Relaxed surfaces of Hf2Mn3Ir (P63/mmc)

Miller indices refer to the conventional cell with roughly a = 5.0 Å, c = 8.5 Å. A slab's termination, or an adsorbate's site, needn't be the most stable one. Unless it was free, the lattice is the bulk crystal's, which may come from another functional.

A (10-10) slab (16 Hf, 8 Ir and 24 Mn atoms, net moment 2.1 μB), relaxed in r2SCAN:
48
Lattice="5.0585 0 0 0 8.5456 0 0 0 31.1871" pbc="T T F"
Mn 2.575 6.409 7.358
Hf 0.019 4.871 7.686
Hf 0.019 7.947 7.686
Mn 3.855 2.136 8.108
Mn 1.252 2.136 8.184
Ir 2.572 0 8.929
Ir 2.572 4.273 8.929
Mn 1.311 6.409 9.703
Mn 3.866 6.409 9.751
Mn 2.492 2.136 10.418
Hf 4.989 0.543 10.453
Hf 4.989 3.73 10.453
Hf 2.467 4.816 11.933
Mn 5.015 6.409 11.903
Hf 2.467 8.002 11.933
Mn 1.322 2.136 12.566
Mn 3.79 2.136 12.647
Ir 0.023 0.001 13.385
Ir 0.023 4.272 13.385
Mn 3.803 6.409 14.116
Mn 1.327 6.409 14.19
Mn 5.005 2.136 14.847
Hf 2.463 0.55 14.854
Hf 2.463 3.723 14.854
Hf 4.993 4.823 16.334
Mn 2.476 6.409 16.34
Hf 4.993 7.995 16.334
Mn 3.856 2.136 16.997
Mn 1.274 2.136 17.071
Ir 2.553 -0.001 17.802
Ir 2.553 4.273 17.802
Mn 1.261 6.409 18.54
Mn 3.851 6.409 18.621
Hf 4.996 0.544 19.254
Mn 2.486 2.136 19.284
Hf 4.996 3.729 19.254
Hf 2.46 4.816 20.734
Hf 2.46 8.002 20.734
Mn 5.021 6.409 20.769
Mn 1.336 2.136 21.436
Mn 3.841 2.136 21.484
Ir 0.043 0 22.258
Ir 0.043 4.273 22.258
Mn 3.781 6.409 23.003
Mn 1.326 6.409 23.079
Hf 2.548 0.598 23.501
Hf 2.548 3.675 23.501
Mn 0.046 2.136 23.829

A (0001) slab (16 Hf, 8 Ir and 24 Mn atoms), relaxed in r2SCAN with the first 24 atoms held:
48
Lattice="5.0585 0 0 0 8.8347 0 0 0 30.5027" pbc="T T F"
Hf 5.009 2.95 11.773
Hf 2.48 7.367 11.773
Ir 0.04 0 12.321
Ir 2.569 4.417 12.321
Hf 2.48 1.468 12.869
Hf 5.009 5.885 12.869
Mn 5.022 1.464 14.457
Mn 3.869 3.612 14.457
Mn 1.284 3.688 14.457
Mn 2.493 5.882 14.457
Mn 1.34 8.03 14.457
Mn 3.813 8.106 14.457
Hf 2.48 1.468 16.046
Hf 5.009 5.885 16.046
Ir 0.04 0 16.593
Ir 2.569 4.417 16.593
Hf 5.009 2.95 17.141
Hf 2.48 7.367 17.141
Mn 3.813 0.729 18.73
Mn 1.34 0.805 18.73
Mn 2.493 2.953 18.73
Mn 1.284 5.146 18.73
Mn 3.869 5.222 18.73
Mn 5.022 7.37 18.73
Hf 2.549 1.468 7.648
Hf 0.02 5.885 7.648
Ir 0.094 0.003 8.048
Ir 2.623 4.421 8.048
Hf 4.998 2.956 8.677
Hf 2.469 7.373 8.677
Mn 3.807 0.715 10.169
Mn 1.334 0.802 10.192
Mn 2.513 2.944 10.161
Mn 1.278 5.133 10.169
Mn 3.863 5.22 10.192
Mn 5.042 7.361 10.161
Hf 5.009 2.959 20.288
Hf 2.48 7.376 20.288
Ir 0.034 0.008 20.855
Ir 2.564 4.425 20.855
Hf 2.502 1.46 21.389
Hf 5.031 5.877 21.389
Mn 0.027 1.471 22.978
Mn 3.902 3.612 22.961
Mn 1.359 3.665 22.984
Mn 2.556 5.888 22.978
Mn 1.373 8.029 22.961
Mn 3.888 8.082 22.984

A (10-12) slab (16 Hf, 8 Ir and 24 Mn atoms, net moment 2.2 μB), relaxed in r2SCAN:
48
Lattice="5.0585 0 0 0 12.2914 0 0 0 27.0417" pbc="T T F"
Hf 2.639 0.199 7.759
Mn 1.34 9.841 7.878
Mn 3.894 9.89 7.91
Mn 2.536 3.31 8.209
Hf 4.99 7.087 8.438
Ir 0.095 11.886 8.893
Ir 2.54 5.641 9.04
Mn 2.47 8.257 9.404
Hf 5.038 4.325 9.624
Mn 1.34 1.67 9.846
Mn 3.805 1.62 9.916
Hf 2.464 11.179 10.385
Hf 4.994 9.348 10.562
Mn 1.242 6.714 10.989
Mn 3.846 6.658 11.032
Hf 2.462 4.033 11.382
Mn 5.023 0.031 11.458
Ir 0.031 2.572 11.963
Ir 2.557 8.715 11.979
Mn 5.015 5.1 12.508
Hf 2.48 1.137 12.607
Mn 1.269 10.722 13.027
Mn 3.862 10.78 12.971
Hf 4.993 8.039 13.401
Hf 2.464 6.201 13.641
Mn 3.798 3.518 14.015
Mn 1.333 3.461 14.071
Hf 5.009 0.812 14.434
Mn 2.486 9.141 14.533
Ir 0.028 5.525 15.062
Ir 2.561 11.669 15.079
Mn 2.493 1.918 15.583
Hf 4.991 10.207 15.659
Mn 1.317 7.582 16.009
Mn 3.771 7.526 16.053
Hf 2.465 4.892 16.48
Hf 4.993 3.061 16.657
Mn 1.276 0.329 17.125
Mn 3.87 0.279 17.196
Hf 2.508 9.915 17.418
Mn 4.999 5.983 17.638
Ir 0.01 8.6 18.002
Ir 2.625 2.355 18.149
Hf 2.461 7.153 18.604
Mn 0.006 10.93 18.833
Mn 1.365 4.35 19.131
Mn 3.869 4.4 19.163
Hf 0.11 1.75 19.283

A (11-20) slab (24 Hf, 12 Ir and 36 Mn atoms), relaxed in r2SCAN with the first 24 atoms held:
72
Lattice="8.8347 0 0 0 8.5456 0 0 0 28.9312" pbc="T T F"
Mn 0.805 2.136 12.615
Mn 5.146 2.136 12.559
Mn 3.688 6.409 12.559
Mn 8.03 6.409 12.615
Ir 4.417 0 13.843
Hf 7.367 0.548 13.755
Mn 2.953 2.136 13.768
Hf 7.367 3.725 13.755
Ir 4.417 4.273 13.843
Hf 1.468 4.821 13.755
Mn 5.882 6.409 13.768
Hf 1.468 7.998 13.755
Mn 0.729 2.136 15.088
Mn 5.222 2.136 15.144
Mn 3.612 6.409 15.144
Mn 8.106 6.409 15.088
Hf 2.95 0.548 16.284
Mn 7.37 2.136 16.297
Hf 2.95 3.725 16.284
Hf 5.885 4.821 16.284
Mn 1.464 6.409 16.297
Hf 5.885 7.998 16.284
Ir 0 0 16.373
Ir 0 4.273 16.373
Mn 0.432 2.136 7.498
Mn 5.335 2.136 7.472
Mn 3.5 6.409 7.472
Mn 8.403 6.409 7.498
Mn 2.939 2.136 8.593
Mn 5.896 6.409 8.592
Hf 7.352 0.455 8.809
Hf 7.352 3.818 8.809
Hf 1.482 4.729 8.81
Hf 1.482 8.09 8.81
Ir 4.418 0 8.897
Ir 4.418 4.273 8.897
Mn 0.739 2.136 9.991
Mn 8.096 6.409 9.991
Mn 5.21 2.136 10.104
Mn 3.625 6.409 10.104
Mn 7.367 2.136 11.232
Mn 1.468 6.409 11.232
Ir 0 0 11.3
Hf 2.953 0.553 11.255
Hf 2.953 3.719 11.255
Ir 0 4.273 11.3
Hf 5.882 4.826 11.255
Hf 5.882 7.993 11.255
Mn 0.832 2.136 17.645
Mn 5.139 2.136 17.648
Mn 3.697 6.409 17.647
Mn 8.003 6.409 17.645
Hf 7.358 0.554 18.789
Mn 2.967 2.136 18.848
Hf 7.358 3.719 18.789
Hf 1.477 4.827 18.789
Mn 5.868 6.409 18.849
Hf 1.477 7.992 18.789
Ir 4.417 0 18.952
Ir 4.417 4.273 18.952
Mn 0.769 2.136 20.104
Mn 8.067 6.409 20.103
Mn 5.203 2.136 20.362
Mn 3.63 6.409 20.358
Ir 0 0 21.068
Ir 0 4.273 21.068
Hf 2.891 0.574 21.199
Hf 2.891 3.699 21.199
Hf 5.944 4.846 21.199
Hf 5.944 7.972 21.199
Mn 7.432 2.136 21.524
Mn 1.404 6.409 21.524

A (10-11) slab (24 Hf, 12 Ir and 36 Mn atoms), relaxed in r2SCAN with the first 24 atoms held:
72
Lattice="10.1804 0 0 -2.5135 9.6072 0 0 0 26.1905" pbc="T T F"
Hf 2.618 2.835 11.405
Hf 7.708 2.835 11.405
Hf 2.647 7.975 12.06
Hf 7.738 7.975 12.06
Mn 0.049 1.452 12.189
Mn 5.139 1.452 12.189
Ir 0.043 4.027 12.527
Ir 5.134 4.027 12.527
Hf 2.618 0.009 12.856
Hf 7.708 0.009 12.856
Mn 0.096 6.626 12.91
Mn 5.186 6.626 12.91
Hf 2.647 5.149 13.512
Hf 7.738 5.149 13.512
Mn 1.352 2.43 14.092
Mn 6.442 2.43 14.092
Mn 3.789 2.46 14.151
Mn 8.879 2.46 14.151
Ir 0.043 0.227 14.479
Ir 5.134 0.227 14.479
Mn 1.387 7.571 14.75
Mn 6.477 7.571 14.75
Mn -1.199 7.59 14.786
Mn 3.891 7.59 14.786
Hf 0.068 0.916 7.746
Hf 5.158 0.916 7.746
Mn 0.051 8.984 8.133
Mn 5.141 8.984 8.133
Hf 0.082 6.119 8.378
Hf 5.172 6.119 8.378
Ir 2.492 2.039 8.704
Ir 7.583 2.039 8.704
Mn 2.556 4.582 8.863
Mn 7.646 4.582 8.863
Hf 2.606 7.616 9.038
Hf 7.696 7.616 9.038
Hf 0.045 3.133 9.703
Hf 5.136 3.133 9.703
Mn 1.222 0.419 10.245
Mn 3.872 0.439 10.179
Mn 6.312 0.419 10.245
Mn 8.962 0.439 10.179
Ir 0.049 7.824 10.56
Ir 5.14 7.824 10.56
Mn -1.204 5.553 10.824
Mn 3.887 5.553 10.824
Mn 1.34 5.583 10.894
Mn 6.43 5.583 10.894
Hf 0.12 4.846 15.309
Hf 5.21 4.846 15.309
Hf 2.642 0.357 15.953
Hf 7.733 0.357 15.953
Mn 2.649 3.513 15.99
Mn 7.739 3.513 15.99
Ir 2.641 6.029 16.469
Ir 7.731 6.029 16.469
Hf 0.102 2.025 16.809
Hf 5.192 2.025 16.809
Mn 2.65 8.631 16.842
Mn 7.74 8.631 16.842
Hf 0.116 7.147 17.281
Hf 5.206 7.147 17.281
Ir 2.58 2.074 18.04
Ir 7.67 2.074 18.04
Mn 1.286 4.408 18.018
Mn 3.922 4.391 18.026
Mn 6.376 4.408 18.018
Mn 9.012 4.391 18.026
Mn -1.105 9.528 18.688
Mn 3.986 9.528 18.688
Mn 1.345 9.591 18.771
Mn 6.435 9.591 18.771

A (11-22) slab (24 Hf, 12 Ir and 36 Mn atoms, net moment 1 μB), relaxed in r2SCAN with the first 24 atoms held:
72
Lattice="8.8347 0 0 0 9.9306 0 0 0 27.2612" pbc="T T F"
Hf 5.885 1.923 11.853
Hf 7.367 6.888 11.853
Ir 0 1.497 12.209
Mn 3.688 3.969 12.191
Mn 8.03 3.998 12.239
Ir 4.417 6.462 12.209
Mn 0.729 8.934 12.191
Mn 5.222 8.963 12.239
Hf 2.95 0.98 12.411
Hf 1.468 5.945 12.411
Mn 5.882 4.585 13.232
Mn 7.37 9.55 13.232
Hf 1.468 3.211 14.03
Hf 2.95 8.177 14.03
Mn 0.805 0.321 14.416
Mn 5.146 0.292 14.368
Ir 4.417 2.785 14.385
Mn 3.612 5.286 14.416
Mn 8.106 5.257 14.368
Ir 0 7.75 14.385
Hf 7.367 2.268 14.588
Hf 5.885 7.234 14.588
Mn 2.953 0.908 15.408
Mn 1.464 5.873 15.408
Mn 3.557 1.354 7.727
Hf 7.428 4.297 7.725
Mn 0.86 6.319 7.727
Hf 5.824 9.262 7.725
Mn 8.224 1.453 7.753
Mn 5.028 6.418 7.753
Hf 1.511 3.457 8.133
Ir 4.343 4.065 8.108
Hf 2.907 8.422 8.133
Ir 0.074 9.031 8.108
Mn 5.894 2.033 8.728
Mn 7.358 6.998 8.728
Hf 1.455 0.638 9.78
Hf 2.962 5.604 9.78
Ir 4.414 0.2 9.976
Mn 8.09 2.679 9.996
Ir 0.003 5.165 9.976
Mn 5.162 7.644 9.996
Mn 3.604 2.659 10.092
Mn 0.813 7.624 10.092
Hf 5.874 4.642 10.241
Hf 7.378 9.607 10.241
Mn 1.46 3.318 11.055
Mn 2.957 8.283 11.055
Hf 5.869 4.517 16.15
Hf 7.383 9.482 16.15
Mn 0.761 1.639 16.494
Mn 3.657 6.604 16.494
Mn 5.232 1.599 16.598
Ir 8.819 4.094 16.607
Mn 8.02 6.564 16.598
Ir 4.433 9.06 16.607
Hf 2.959 3.562 16.789
Hf 1.459 8.527 16.789
Mn 7.373 2.178 17.548
Mn 5.879 7.143 17.548
Hf 2.884 0.827 18.335
Hf 1.533 5.792 18.335
Ir 8.822 0.245 18.5
Ir 4.43 5.21 18.5
Mn 5.134 2.759 18.796
Mn 0.814 2.854 18.84
Hf 7.298 4.785 18.808
Mn 8.118 7.724 18.796
Mn 3.603 7.819 18.84
Hf 5.954 9.75 18.808
Mn 3.026 3.594 19.93
Mn 1.391 8.559 19.93

A (21-30) slab (32 Hf, 16 Ir and 48 Mn atoms, net moment 0.5 μB), relaxed in r2SCAN with the first 36 atoms held:
96
Lattice="8.5456 0 0 0 13.4315 0 0 0 27.773" pbc="T T F"
Ir 0 5.781 11.444
Ir 4.273 5.781 11.444
Mn 2.136 4.272 11.693
Mn 2.136 11.08 11.713
Hf 4.821 2.978 11.944
Hf 7.998 2.978 11.944
Mn 6.409 9.686 11.955
Hf 0.548 0.098 12.491
Hf 3.725 0.098 12.491
Mn 2.136 6.801 12.497
Mn 6.409 12.039 12.812
Mn 6.409 5.331 12.906
Ir 0 10.592 13.108
Ir 4.273 10.592 13.108
Mn 2.136 2.459 13.377
Mn 2.136 9.083 13.356
Mn 6.409 1.065 13.618
Hf 4.821 7.788 13.607
Hf 7.998 7.788 13.607
Hf 0.548 4.908 14.155
Hf 3.725 4.908 14.155
Mn 2.136 11.612 14.161
Mn 6.409 3.418 14.475
Mn 6.409 10.142 14.569
Ir 0 1.971 14.771
Ir 4.273 1.971 14.771
Mn 2.136 0.462 15.02
Mn 2.136 7.27 15.04
Mn 6.409 5.875 15.282
Hf 4.821 12.599 15.271
Hf 7.998 12.599 15.271
Mn 2.136 2.991 15.824
Hf 0.548 9.719 15.818
Hf 3.725 9.719 15.818
Mn 6.409 8.229 16.139
Mn 6.409 1.521 16.233
Mn 2.136 5.356 7.425
Hf 0.465 12.657 7.748
Hf 3.808 12.657 7.748
Mn 6.409 10.97 7.8
Mn 6.409 4.565 7.885
Mn 2.136 1.597 8.169
Mn 2.136 8.092 8.189
Ir 0.026 9.561 8.497
Ir 4.247 9.561 8.497
Mn 6.409 0 8.582
Hf 4.756 6.764 8.716
Hf 8.062 6.764 8.716
Mn 2.136 10.707 9.011
Hf 0.505 3.804 9.229
Hf 3.768 3.804 9.229
Mn 6.409 2.415 9.476
Mn 6.409 9.074 9.576
Ir 0.024 0.954 9.752
Ir 4.249 0.954 9.752
Mn 2.136 6.203 9.934
Mn 2.136 12.911 10.047
Mn 6.409 4.857 10.28
Hf 4.828 11.588 10.331
Hf 7.99 11.588 10.331
Mn 2.136 2.007 10.823
Hf 0.53 8.673 10.888
Hf 3.742 8.673 10.888
Mn 6.409 0.508 11.224
Mn 6.409 7.222 11.166
Ir 0 6.775 16.455
Ir 4.273 6.775 16.455
Mn 2.136 5.28 16.667
Mn 2.136 12.091 16.731
Hf 4.839 3.98 16.906
Hf 7.98 3.98 16.906
Mn 6.409 10.682 16.98
Hf 0.535 1.088 17.476
Hf 3.738 1.088 17.476
Mn 2.136 7.759 17.555
Mn 6.409 13.031 17.782
Mn 6.409 6.347 17.967
Ir 0.019 11.631 18.123
Ir 4.254 11.631 18.123
Mn 2.136 10.066 18.308
Mn 2.136 3.566 18.369
Hf 4.807 8.834 18.537
Hf 8.012 8.834 18.537
Mn 6.409 1.969 18.66
Hf 0.568 5.89 19.109
Hf 3.705 5.89 19.109
Mn 2.136 12.617 19.344
Ir 0.019 2.989 19.374
Ir 4.254 2.989 19.374
Mn 6.409 4.383 19.579
Mn 6.409 11.056 19.661
Hf 4.855 0.063 20.028
Hf 7.964 0.063 20.028
Mn 2.136 1.592 20.098
Mn 2.136 8.097 20.153
Mn 6.409 7.262 20.33
